Relaxed structures from a DFT study of interstitial Na at the intrinsic stacking fault on (111) in ZnTe (F-43m)

They can include metastable forms and reference structures, such as a clean host or a free molecule. Learned potentials proposed many of the starting structures, and made any amorphous part.

A guest at one site (NaTe96Zn96, charge +1), relaxed in r2SCAN:
193
Lattice="12.9704 -7.4884 0 0 14.9769 0 0 0 28.2747" pbc="T T T"
Te 10.805 -3.743 2.619
Te 4.322 -0.025 2.598
Te 8.649 -0.002 2.619
Te 12.967 0.002 2.619
Te 10.811 3.745 2.619
Te 2.139 3.756 2.598
Te 6.506 3.756 2.598
Te 4.323 7.491 2.62
Te 8.648 7.49 2.619
Te 12.966 7.486 2.619
Te 2.161 11.229 2.619
Te 6.485 11.229 2.619
Zn 4.323 2.496 3.32
Zn 8.646 -4.993 3.497
Zn 12.96 -4.998 3.489
Zn 6.493 -1.254 3.489
Zn 10.81 -1.25 3.496
Zn 8.655 2.49 3.49
Zn 10.805 6.238 3.497
Zn 2.161 6.25 3.49
Zn 6.484 6.25 3.49
Zn -0.001 9.984 3.497
Zn 4.323 9.987 3.496
Zn 2.152 13.723 3.489
Te 4.321 2.495 6.011
Te 12.952 -4.986 6.147
Te 6.486 -1.267 6.147
Te 8.663 2.502 6.147
Te 2.146 6.251 6.147
Te 6.498 6.251 6.147
Te 2.158 13.71 6.147
Te 10.808 -1.25 6.15
Te 12.969 2.495 6.152
Te 10.806 6.239 6.151
Te 4.322 9.985 6.15
Te 8.645 9.984 6.151
Zn 8.657 -2.502 7.034
Zn 12.964 -2.493 7.039
Zn 2.108 1.217 6.996
Zn 6.536 1.217 6.995
Zn 10.817 1.239 7.035
Zn 8.651 4.995 7.039
Zn 12.958 4.987 7.035
Zn 4.322 5.051 6.996
Zn 2.162 8.748 7.034
Zn 6.482 8.748 7.035
Zn 10.798 8.729 7.034
Zn 4.322 12.474 7.039
Na 4.323 2.495 8.805
Te 8.661 -2.521 9.686
Te 12.956 -2.489 9.688
Te 2.042 1.18 9.736
Te 6.602 1.178 9.736
Te 10.836 1.246 9.686
Te 8.658 4.998 9.688
Te 12.954 4.968 9.686
Te 4.323 5.128 9.737
Te 10.779 8.734 9.686
Te 2.147 8.76 9.686
Te 6.497 8.76 9.686
Te 4.322 12.465 9.688
Zn 10.813 -3.76 10.603
Zn 6.494 -3.732 10.602
Zn 4.322 -0.058 10.626
Zn 8.789 -0.083 10.65
Zn 10.802 3.729 10.603
Zn 2.112 3.772 10.626
Zn 6.533 3.77 10.628
Zn 12.827 7.406 10.649
Zn 0.014 7.489 10.603
Zn 8.63 7.489 10.603
Zn 4.322 7.653 10.649
Zn 2.151 11.244 10.603
Te 6.487 -3.74 13.247
Te 10.811 -3.749 13.247
Te 10.805 3.739 13.248
Te 0.005 7.488 13.248
Te 8.641 7.488 13.247
Te 2.159 11.237 13.248
Te 4.323 -0.003 13.256
Te 8.661 -0.009 13.271
Te 2.159 3.745 13.257
Te 6.487 3.745 13.257
Te 4.323 7.505 13.271
Te 12.955 7.48 13.271
Zn 2.157 1.245 14.144
Zn 6.489 1.245 14.144
Zn 4.322 4.997 14.144
Zn 8.651 -2.51 14.156
Zn 12.963 -2.492 14.152
Zn 10.821 1.249 14.156
Zn 8.654 4.996 14.152
Zn 12.964 4.98 14.156
Zn 2.153 8.747 14.157
Zn 6.493 8.747 14.156
Zn 10.795 8.738 14.156
Zn 4.323 12.472 14.152
Te 10.806 -6.239 16.798
Te 4.324 -2.498 16.794
Te 8.648 -2.499 16.798
Te 2.161 1.248 16.788
Te 6.487 1.247 16.788
Te 10.812 1.249 16.798
Te -0.001 4.993 16.795
Te 4.324 4.994 16.788
Te 8.649 4.993 16.795
Te 2.16 8.739 16.798
Te 6.487 8.739 16.798
Te -0.001 12.478 16.798
Zn 6.486 -3.743 17.685
Zn 10.809 -3.744 17.686
Zn -0.001 0 17.679
Zn 4.324 0 17.677
Zn 8.649 -0.001 17.679
Zn 2.162 3.745 17.677
Zn 6.486 3.745 17.677
Zn 10.809 3.744 17.686
Zn 0.001 7.489 17.686
Zn 4.324 7.49 17.679
Zn 8.647 7.488 17.686
Zn 2.162 11.234 17.686
Te 6.485 -3.744 20.322
Te 10.809 -3.743 20.323
Te 0.002 0.001 20.317
Te 4.324 0.001 20.315
Te 8.646 0.001 20.317
Te 2.162 3.744 20.316
Te 6.485 3.744 20.316
Te 10.809 3.745 20.323
Te 0 7.489 20.323
Te 4.324 7.487 20.318
Te 8.648 7.489 20.323
Te 2.163 11.233 20.323
Zn 8.647 -4.992 21.201
Zn 2.163 -1.247 21.197
Zn 6.485 -1.247 21.197
Zn 10.807 -1.246 21.198
Zn 0.001 2.497 21.197
Zn 4.324 2.497 21.195
Zn 8.647 2.497 21.197
Zn 2.163 6.24 21.197
Zn 6.485 6.24 21.197
Zn 10.811 6.242 21.198
Zn 0.001 9.985 21.201
Zn 4.324 9.982 21.198
Te 8.647 -4.992 23.845
Te 2.163 -1.248 23.841
Te 6.485 -1.248 23.841
Te 10.805 -1.246 23.842
Te 0 2.497 23.841
Te 4.324 2.496 23.84
Te 8.647 2.497 23.841
Te 2.162 6.24 23.842
Te 6.486 6.24 23.842
Te 10.813 6.243 23.842
Te 0 9.985 23.845
Te 4.324 9.981 23.842
Zn 10.81 -6.239 24.719
Zn 8.646 -2.495 24.719
Zn 12.968 -2.494 24.712
Zn 2.162 1.248 24.714
Zn 6.486 1.248 24.714
Zn 10.808 1.25 24.719
Zn 4.324 4.993 24.715
Zn 8.651 4.995 24.712
Zn 2.162 8.736 24.719
Zn 6.486 8.736 24.719
Zn 0.002 12.481 24.719
Zn 4.324 12.478 24.711
Te 10.809 -6.239 27.368
Te 8.645 -2.496 27.368
Te 12.962 -2.492 27.36
Te 2.16 1.248 27.364
Te 6.486 1.248 27.364
Te 10.807 1.249 27.368
Te 4.323 4.993 27.364
Te 8.654 4.997 27.36
Te 2.161 8.735 27.368
Te 6.485 8.735 27.368
Te 0.001 12.481 27.368
Te 4.323 12.472 27.359
Zn 10.806 -3.744 28.24
Zn -0.001 0 28.24
Zn 4.323 -0.01 28.218
Zn 8.647 0 28.239
Zn 12.969 0.002 28.241
Zn 2.153 3.749 28.218
Zn 6.493 3.749 28.218
Zn 10.81 3.745 28.241
Zn 4.323 7.489 28.24
Zn 8.648 7.49 28.241
Zn 2.161 11.231 28.241
Zn 6.485 11.231 28.24

A guest at one site (NaTe96Zn96, charge +1), relaxed in r2SCAN:
193
Lattice="12.9704 -7.4884 0 0 14.9769 0 0 0 28.2747" pbc="T T T"
Te 6.483 -3.743 2.619
Te 10.809 -3.744 2.619
Te -0.001 0 2.622
Te 4.322 0.001 2.622
Te 8.646 0 2.622
Te 2.161 3.744 2.622
Te 6.484 3.744 2.622
Te 10.806 3.744 2.619
Te 0 7.487 2.619
Te 4.322 7.489 2.622
Te 8.645 7.487 2.619
Te 2.162 11.234 2.619
Zn 8.646 -4.992 3.488
Zn 2.161 -1.248 3.497
Zn 6.484 -1.248 3.497
Zn 10.809 -1.249 3.495
Zn -0.001 2.496 3.497
Zn 4.323 2.496 3.499
Zn 8.646 2.496 3.497
Zn 2.161 6.24 3.497
Zn 6.484 6.24 3.497
Zn 10.807 6.24 3.495
Zn -0.001 9.985 3.488
Zn 4.323 9.986 3.495
Te 8.647 -4.991 6.137
Te 2.162 -1.247 6.148
Te 6.486 -1.247 6.149
Te 10.811 -1.248 6.146
Te 0 2.497 6.148
Te 8.648 2.497 6.149
Te 2.162 6.242 6.149
Te 6.486 6.242 6.149
Te 10.807 6.24 6.146
Te 0 9.986 6.137
Te 4.324 9.989 6.146
Te 4.324 2.498 6.151
Zn 10.806 -6.239 7.013
Zn 4.324 -2.493 7.022
Zn 8.649 -2.498 7.013
Zn 2.161 1.249 7.019
Zn 6.487 1.249 7.019
Zn 10.813 1.25 7.013
Zn 0.002 4.993 7.022
Zn 4.324 4.995 7.019
Zn 8.646 4.993 7.022
Zn 2.16 8.741 7.013
Zn 6.488 8.741 7.013
Zn -0.001 12.479 7.013
Te 10.8 -6.237 9.666
Te 4.325 -2.493 9.68
Te 8.651 -2.503 9.666
Te 2.16 1.248 9.679
Te 6.489 1.248 9.679
Te 10.819 1.251 9.666
Te 0.002 4.993 9.679
Te 4.325 4.998 9.679
Te 8.647 4.993 9.68
Te 12.968 4.985 9.666
Te 2.157 8.746 9.666
Te 6.492 8.746 9.666
Zn 4.325 0.004 10.544
Zn 8.661 -0.006 10.517
Zn 2.165 3.745 10.543
Zn 6.485 3.745 10.544
Zn 4.325 7.506 10.517
Zn 12.958 7.483 10.517
Zn 6.488 -3.739 10.555
Zn 10.812 -3.746 10.555
Zn 10.808 3.743 10.555
Zn 0.005 7.49 10.555
Zn 8.644 7.49 10.555
Zn 2.161 11.238 10.555
Te 10.82 -3.754 13.22
Te 6.49 -3.728 13.22
Te 4.324 0.001 13.228
Te 8.724 -0.043 13.187
Te 2.162 3.745 13.228
Te 6.486 3.745 13.228
Te 10.798 3.734 13.22
Te 12.895 7.445 13.187
Te 0.016 7.485 13.22
Te 8.632 7.485 13.22
Te 4.324 7.578 13.187
Te 2.158 11.249 13.22
Zn 8.662 -2.524 14.125
Zn 12.961 -2.49 14.132
Zn 2.025 1.17 14.065
Zn 6.623 1.17 14.066
Zn 10.841 1.251 14.125
Zn 8.657 4.999 14.132
Zn 12.956 4.965 14.125
Zn 4.324 5.152 14.066
Zn 10.777 8.739 14.125
Zn 2.145 8.764 14.125
Zn 6.503 8.764 14.125
Zn 4.324 12.47 14.132
Na 4.324 2.496 15.239
Te 8.653 -2.51 16.775
Te 12.965 -2.493 16.78
Te 2.103 1.214 16.79
Te 6.544 1.214 16.791
Te 10.824 1.249 16.775
Te 8.652 4.995 16.78
Te 12.963 4.978 16.775
Te 4.323 5.06 16.791
Te 2.153 8.749 16.775
Te 6.494 8.749 16.775
Te 10.793 8.737 16.775
Te 4.323 12.474 16.78
Zn 10.812 -3.75 17.684
Zn 6.488 -3.738 17.684
Zn 4.323 -0.023 17.683
Zn 8.729 -0.048 17.706
Zn 10.805 3.738 17.684
Zn 2.142 3.755 17.683
Zn 6.505 3.756 17.684
Zn 12.888 7.441 17.706
Zn 0.007 7.488 17.684
Zn 8.64 7.488 17.684
Zn 4.323 7.584 17.706
Zn 2.158 11.239 17.684
Te 10.806 -3.746 20.318
Te 4.322 0.001 20.312
Te 8.649 -0.004 20.327
Te 12.969 -0.001 20.318
Te 2.162 3.741 20.312
Te 6.482 3.741 20.313
Te 10.808 3.742 20.318
Te 4.322 7.491 20.327
Te 8.646 7.487 20.318
Te 12.965 7.484 20.328
Te 2.16 11.231 20.318
Te 6.484 11.23 20.318
Zn 12.966 -4.991 21.204
Zn 6.482 -1.254 21.204
Zn 10.813 -1.253 21.212
Zn 4.322 2.494 21.206
Zn 8.648 2.498 21.204
Zn 12.969 2.494 21.207
Zn 2.156 6.239 21.204
Zn 6.488 6.239 21.204
Zn 10.801 6.235 21.212
Zn 4.322 9.99 21.212
Zn 8.645 9.983 21.207
Zn 2.162 13.723 21.204
Te 10.807 -1.251 23.848
Te 6.482 -1.249 23.842
Te -0.001 2.494 23.842
Te 4.321 2.494 23.842
Te 8.643 2.494 23.842
Te 12.968 2.494 23.845
Te 2.16 6.237 23.842
Te 6.482 6.237 23.842
Te 10.805 6.237 23.848
Te 4.321 9.983 23.848
Te 8.645 9.982 23.845
Te 2.16 13.728 23.842
Zn 8.644 -2.498 24.727
Zn 2.159 1.246 24.728
Zn 6.483 1.246 24.728
Zn 10.806 1.247 24.728
Zn -0.001 4.989 24.728
Zn 4.321 4.99 24.728
Zn 8.643 4.989 24.728
Zn 2.159 8.733 24.727
Zn 6.483 8.733 24.728
Zn 10.807 8.735 24.727
Zn -0.001 12.479 24.727
Zn 4.321 12.48 24.728
Te 4.321 -2.496 27.369
Te 8.644 -2.497 27.369
Te 2.16 1.247 27.369
Te 6.483 1.247 27.369
Te 10.806 1.246 27.369
Te -0.001 4.99 27.369
Te 4.321 4.99 27.369
Te 8.644 4.99 27.369
Te 12.969 4.991 27.369
Te 2.16 8.734 27.369
Te 6.483 8.734 27.369
Te 10.807 8.735 27.369
Zn 10.807 -3.745 28.247
Zn 8.645 -0.001 28.25
Zn 12.968 -0.002 28.247
Zn 10.806 3.743 28.247
Zn 4.321 7.487 28.25
Zn 8.645 7.486 28.247
Zn 12.969 7.487 28.25
Zn 2.16 11.231 28.247
Zn 6.483 11.231 28.247
Zn 4.321 -0.001 28.25
Zn 2.16 3.742 28.25
Zn 6.483 3.742 28.25

A guest at one site (NaTe96Zn96, charge +1), relaxed in r2SCAN:
193
Lattice="12.9704 -7.4884 0 0 14.9769 0 0 0 28.2747" pbc="T T T"
Te 6.49 -3.748 2.625
Te 10.812 -3.748 2.62
Te 4.33 -0.005 2.62
Te 8.641 0.003 2.614
Te 2.167 3.741 2.616
Te 6.493 3.74 2.62
Te 10.814 3.741 2.625
Te 0.005 7.487 2.62
Te 4.329 7.487 2.62
Te 8.663 7.491 2.614
Te 2.167 11.217 2.614
Te 0.003 14.972 2.62
Zn 8.649 -4.994 3.5
Zn 6.491 -1.254 3.5
Zn 10.805 -1.246 3.461
Zn 0.006 2.493 3.474
Zn 4.328 2.493 3.474
Zn 8.655 2.494 3.5
Zn 2.167 6.236 3.474
Zn 6.499 6.242 3.461
Zn 10.814 6.234 3.5
Zn 0.003 9.983 3.5
Zn 4.331 9.983 3.5
Zn 2.167 13.715 3.461
Te 12.961 -5.005 6.145
Te 10.731 -1.204 6.122
Te 4.344 2.484 6.145
Te 2.167 6.255 6.145
Te 6.573 6.285 6.122
Te 2.167 13.63 6.122
Te 8.66 -4.986 6.155
Te 6.479 -1.25 6.155
Te 8.645 2.502 6.155
Te 10.826 6.239 6.155
Te 0.001 9.97 6.155
Te 4.333 9.97 6.155
Zn 12.828 -2.414 6.986
Zn 2.167 1.074 6.986
Zn 4.477 5.074 6.986
Zn 8.619 -2.506 7.059
Zn 6.511 1.233 7.061
Zn 10.803 1.277 7.059
Zn 8.686 4.982 7.059
Zn 12.953 4.964 7.059
Zn 10.794 8.721 7.061
Zn 2.167 8.757 7.061
Zn 6.501 8.765 7.059
Zn 4.352 12.452 7.059
Na 2.167 3.741 7.935
Te 8.648 -2.498 9.697
Te 12.956 -2.488 9.708
Te 2.167 1.223 9.708
Te 6.496 1.242 9.699
Te 10.81 1.247 9.697
Te 4.348 5 9.708
Te 8.656 4.991 9.697
Te 2.167 8.74 9.699
Te 6.494 8.736 9.697
Te 10.808 8.73 9.699
Te 0.005 12.473 9.697
Te 4.329 12.473 9.697
Zn 10.788 -3.762 10.602
Zn 6.49 -3.748 10.599
Zn 4.354 -0.018 10.602
Zn 8.657 -0.006 10.6
Zn 6.516 3.727 10.602
Zn 10.814 3.741 10.599
Zn 0.005 7.515 10.602
Zn 4.329 7.515 10.602
Zn 8.647 7.482 10.6
Zn 12.95 7.47 10.602
Zn 2.167 11.235 10.6
Zn 2.167 3.741 10.769
Te 6.49 -3.748 13.245
Te 10.81 -3.749 13.246
Te 4.332 -0.006 13.246
Te 8.652 -0.004 13.246
Te 6.494 3.739 13.246
Te 10.814 3.741 13.245
Te 0.004 7.489 13.246
Te 4.329 7.489 13.246
Te 8.652 7.485 13.246
Te 2.167 11.23 13.246
Te 0.002 14.971 13.246
Te 2.167 3.741 13.342
Zn 8.647 -2.498 14.144
Zn 6.493 1.243 14.147
Zn 10.81 1.248 14.144
Zn 8.656 4.99 14.144
Zn 2.167 8.736 14.147
Zn 6.494 8.736 14.144
Zn 10.811 8.731 14.147
Zn 0.004 12.473 14.144
Zn 4.329 12.473 14.144
Zn 12.944 -2.481 14.163
Zn 2.167 1.208 14.163
Zn 4.36 5.007 14.163
Te 10.814 -6.244 16.792
Te 4.329 -2.501 16.79
Te 8.651 -2.499 16.79
Te 2.167 1.238 16.803
Te 6.49 1.245 16.792
Te 10.813 1.245 16.79
Te 0 4.992 16.803
Te 4.334 4.992 16.803
Te 8.653 4.989 16.79
Te 2.167 8.733 16.792
Te 6.491 8.734 16.79
Te 0.005 12.476 16.79
Zn 6.491 -3.748 17.678
Zn 10.808 -3.749 17.683
Zn 4.333 -0.008 17.683
Zn 8.653 -0.004 17.678
Zn 2.167 3.741 17.677
Zn 6.497 3.739 17.683
Zn 10.814 3.741 17.678
Zn 0.004 7.491 17.683
Zn 4.331 7.491 17.683
Zn 8.652 7.485 17.678
Zn 2.167 11.23 17.678
Zn 0.001 14.969 17.683
Te 6.49 -3.748 20.318
Te 10.812 -3.748 20.322
Te 4.33 -0.005 20.322
Te 8.652 -0.003 20.319
Te 2.167 3.741 20.317
Te 6.492 3.74 20.322
Te 10.814 3.741 20.318
Te 0.005 7.487 20.322
Te 4.329 7.487 20.322
Te 8.652 7.485 20.319
Te 2.167 11.23 20.319
Te 0.004 14.972 20.322
Zn 2.167 -1.252 21.199
Zn 6.492 -1.252 21.199
Zn 10.813 -1.251 21.199
Zn 0.005 2.493 21.197
Zn 4.329 2.493 21.197
Zn 8.654 2.492 21.199
Zn 2.167 6.237 21.197
Zn 6.491 6.238 21.199
Zn 10.812 6.236 21.199
Zn 0.005 9.983 21.199
Zn 4.329 9.983 21.199
Zn 8.65 9.98 21.199
Te 8.651 -4.996 23.845
Te 2.167 -1.252 23.845
Te 6.491 -1.252 23.845
Te 10.813 -1.251 23.845
Te 0.006 2.493 23.842
Te 4.328 2.493 23.842
Te 8.653 2.493 23.845
Te 2.167 6.236 23.842
Te 6.491 6.237 23.845
Te 10.813 6.237 23.845
Te 0.005 9.982 23.845
Te 4.329 9.982 23.845
Zn 10.814 -6.243 24.715
Zn 4.329 -2.499 24.72
Zn 8.652 -2.5 24.72
Zn 2.167 1.244 24.717
Zn 6.49 1.245 24.715
Zn 10.814 1.245 24.72
Zn 0.005 4.989 24.717
Zn 4.329 4.989 24.717
Zn 8.652 4.989 24.72
Zn 2.167 8.732 24.715
Zn 6.49 8.734 24.72
Zn 0.005 12.478 24.72
Te 10.816 -6.242 27.365
Te 4.329 -2.5 27.371
Te 8.651 -2.499 27.371
Te 2.167 1.244 27.368
Te 6.488 1.246 27.365
Te 10.813 1.245 27.371
Te 0.004 4.99 27.368
Te 4.329 4.99 27.368
Te 8.653 4.989 27.371
Te 2.167 8.73 27.365
Te 6.491 8.734 27.371
Te 0.005 12.477 27.371
Zn 6.49 -3.747 28.244
Zn 10.813 -3.748 28.239
Zn 0.004 -0.003 28.239
Zn 4.329 -0.003 28.239
Zn 8.648 -0.001 28.235
Zn 2.167 3.741 28.232
Zn 6.491 3.741 28.239
Zn 10.814 3.741 28.244
Zn 0.005 7.486 28.239
Zn 4.328 7.486 28.239
Zn 8.656 7.487 28.235
Zn 2.167 11.225 28.235

A guest at one site (NaTe96Zn96, charge +1), relaxed in r2SCAN:
193
Lattice="12.9704 -7.4884 0 0 14.9769 0 0 0 28.2747" pbc="T T T"
Te 6.484 -3.744 2.625
Te 10.808 -3.745 2.625
Te 4.322 0 2.628
Te 8.648 -0.001 2.63
Te 2.161 3.744 2.628
Te 6.484 3.744 2.628
Te 10.807 3.744 2.625
Te 0 7.488 2.625
Te 4.322 7.491 2.63
Te 8.645 7.488 2.625
Te 12.967 7.487 2.63
Te 2.16 11.233 2.625
Zn 8.646 -4.992 3.503
Zn 12.969 -4.992 3.505
Zn 2.16 -1.249 3.505
Zn 6.485 -1.249 3.505
Zn 10.81 -1.25 3.505
Zn 4.323 2.496 3.506
Zn 8.647 2.496 3.505
Zn 2.161 6.241 3.505
Zn 6.484 6.241 3.505
Zn 10.805 6.239 3.505
Zn -0.001 9.985 3.503
Zn 4.323 9.987 3.505
Te 8.646 -4.992 6.149
Te -0.001 9.984 6.149
Te 2.161 -1.248 6.151
Te 6.484 -1.248 6.151
Te 10.809 -1.249 6.15
Te -0.001 2.496 6.151
Te 4.322 2.496 6.153
Te 8.645 2.496 6.151
Te 2.161 6.24 6.151
Te 6.484 6.24 6.151
Te 10.806 6.24 6.15
Te 4.322 9.986 6.15
Zn 10.808 -6.241 7.023
Zn 4.323 -2.496 7.026
Zn 8.646 -2.496 7.023
Zn 2.161 1.248 7.026
Zn 6.485 1.248 7.026
Zn 10.808 1.248 7.023
Zn -0.001 4.992 7.026
Zn 4.323 4.993 7.026
Zn 8.646 4.992 7.026
Zn 2.161 8.736 7.023
Zn 6.484 8.736 7.023
Zn -0.001 12.481 7.023
Te 10.809 -6.241 9.672
Te 8.645 -2.495 9.672
Te 12.968 -2.496 9.677
Te 2.161 1.248 9.678
Te 6.485 1.248 9.678
Te 10.806 1.248 9.672
Te 4.323 4.992 9.678
Te 8.647 4.993 9.677
Te 2.162 8.735 9.672
Te 6.483 8.735 9.672
Te 0 12.482 9.672
Te 4.323 12.479 9.677
Zn 6.487 -3.747 10.547
Zn 10.805 -3.745 10.547
Zn 4.323 -0.002 10.55
Zn 12.969 0.003 10.547
Zn 2.16 3.745 10.55
Zn 6.486 3.745 10.55
Zn 10.811 3.743 10.547
Zn 8.647 7.492 10.547
Zn 2.159 11.23 10.547
Zn 8.647 -0.001 10.553
Zn 4.323 7.489 10.553
Zn 12.969 7.488 10.553
Te 10.799 -3.747 13.21
Te 4.323 -0.005 13.219
Te 8.649 -0.002 13.219
Te 12.967 0.008 13.21
Te 2.157 3.746 13.219
Te 6.488 3.746 13.219
Te 10.816 3.742 13.21
Te 4.323 7.492 13.219
Te 8.648 7.497 13.21
Te 12.967 7.487 13.219
Te 2.155 11.226 13.21
Te 6.49 11.226 13.21
Zn 10.808 -6.238 14.104
Zn 8.643 -2.497 14.104
Zn 12.957 -2.489 14.066
Zn 2.159 1.247 14.079
Zn 6.486 1.247 14.079
Zn 10.807 1.251 14.104
Zn 4.322 4.994 14.079
Zn 8.658 4.999 14.066
Zn 2.159 8.734 14.104
Zn 6.486 8.734 14.104
Zn 0.002 12.48 14.104
Zn 4.322 12.466 14.066
Te 12.885 -2.447 16.735
Te 8.731 5.041 16.735
Te 4.323 12.383 16.735
Te 10.816 -6.23 16.767
Te 8.634 -2.495 16.767
Te 2.146 1.239 16.758
Te 6.5 1.239 16.758
Te 10.8 1.258 16.767
Te 4.323 5.01 16.758
Te 2.156 8.725 16.767
Te 6.49 8.725 16.767
Te 0.012 12.482 16.767
Zn 4.323 -0.173 17.602
Zn 2.012 3.831 17.602
Zn 6.635 3.831 17.602
Zn 10.774 -3.751 17.676
Zn 8.667 -0.012 17.677
Zn 12.959 0.033 17.676
Zn 10.842 3.737 17.676
Zn 4.323 7.512 17.676
Zn 8.657 7.521 17.676
Zn 12.949 7.477 17.677
Zn 2.138 11.207 17.676
Zn 6.508 11.207 17.676
Na 4.323 2.496 18.543
Te 10.804 -3.743 20.313
Te 4.323 -0.022 20.322
Te 8.653 -0.004 20.313
Te 12.967 0.003 20.313
Te 10.812 3.745 20.313
Te 2.142 3.755 20.322
Te 6.503 3.755 20.323
Te 4.323 7.496 20.313
Te 8.649 7.491 20.313
Te 12.963 7.485 20.313
Te 2.16 11.229 20.313
Te 6.485 11.229 20.313
Zn 8.646 -4.992 21.21
Zn 12.945 -5.008 21.211
Zn 6.511 -1.262 21.211
Zn 10.814 -1.251 21.21
Zn 8.671 2.48 21.211
Zn 10.802 6.237 21.21
Zn 2.162 6.27 21.211
Zn 6.483 6.27 21.211
Zn -0.001 9.985 21.21
Zn 4.323 9.991 21.21
Zn 2.135 13.715 21.211
Zn 4.323 2.496 21.377
Te 8.646 -4.992 23.847
Te 12.966 -4.991 23.847
Te 6.485 -1.252 23.847
Te 10.808 -1.248 23.847
Te 8.65 2.498 23.847
Te 2.158 6.243 23.847
Te 6.488 6.243 23.847
Te 10.808 6.241 23.847
Te -0.001 9.985 23.847
Te 4.323 9.984 23.847
Te 2.16 13.725 23.847
Te 4.323 2.496 23.945
Zn 8.65 -2.499 24.736
Zn 12.966 -2.494 24.737
Zn 10.812 1.246 24.736
Zn 8.649 4.994 24.737
Zn 12.966 4.99 24.736
Zn 2.16 8.741 24.736
Zn 6.485 8.741 24.736
Zn 10.804 8.735 24.736
Zn 4.323 12.477 24.737
Zn 2.129 1.23 24.756
Zn 6.516 1.23 24.756
Zn 4.323 5.029 24.756
Te 10.807 -6.241 27.374
Te 4.323 -2.497 27.375
Te 8.647 -2.496 27.374
Te 12.969 -2.496 27.374
Te 2.155 1.245 27.389
Te 6.49 1.245 27.389
Te 10.808 1.248 27.374
Te 4.323 4.998 27.389
Te 8.646 4.993 27.375
Te 12.969 4.992 27.374
Te 2.161 8.737 27.374
Te 6.484 8.737 27.374
Zn 6.485 -3.744 28.258
Zn 10.808 -3.745 28.258
Zn 4.323 -0.004 28.261
Zn 8.653 -0.004 28.265
Zn 2.158 3.746 28.261
Zn 6.487 3.746 28.261
Zn 10.808 3.743 28.258
Zn 0 7.489 28.258
Zn 4.323 7.496 28.265
Zn 8.645 7.489 28.258
Zn 12.963 7.484 28.265
Zn 2.16 11.233 28.258
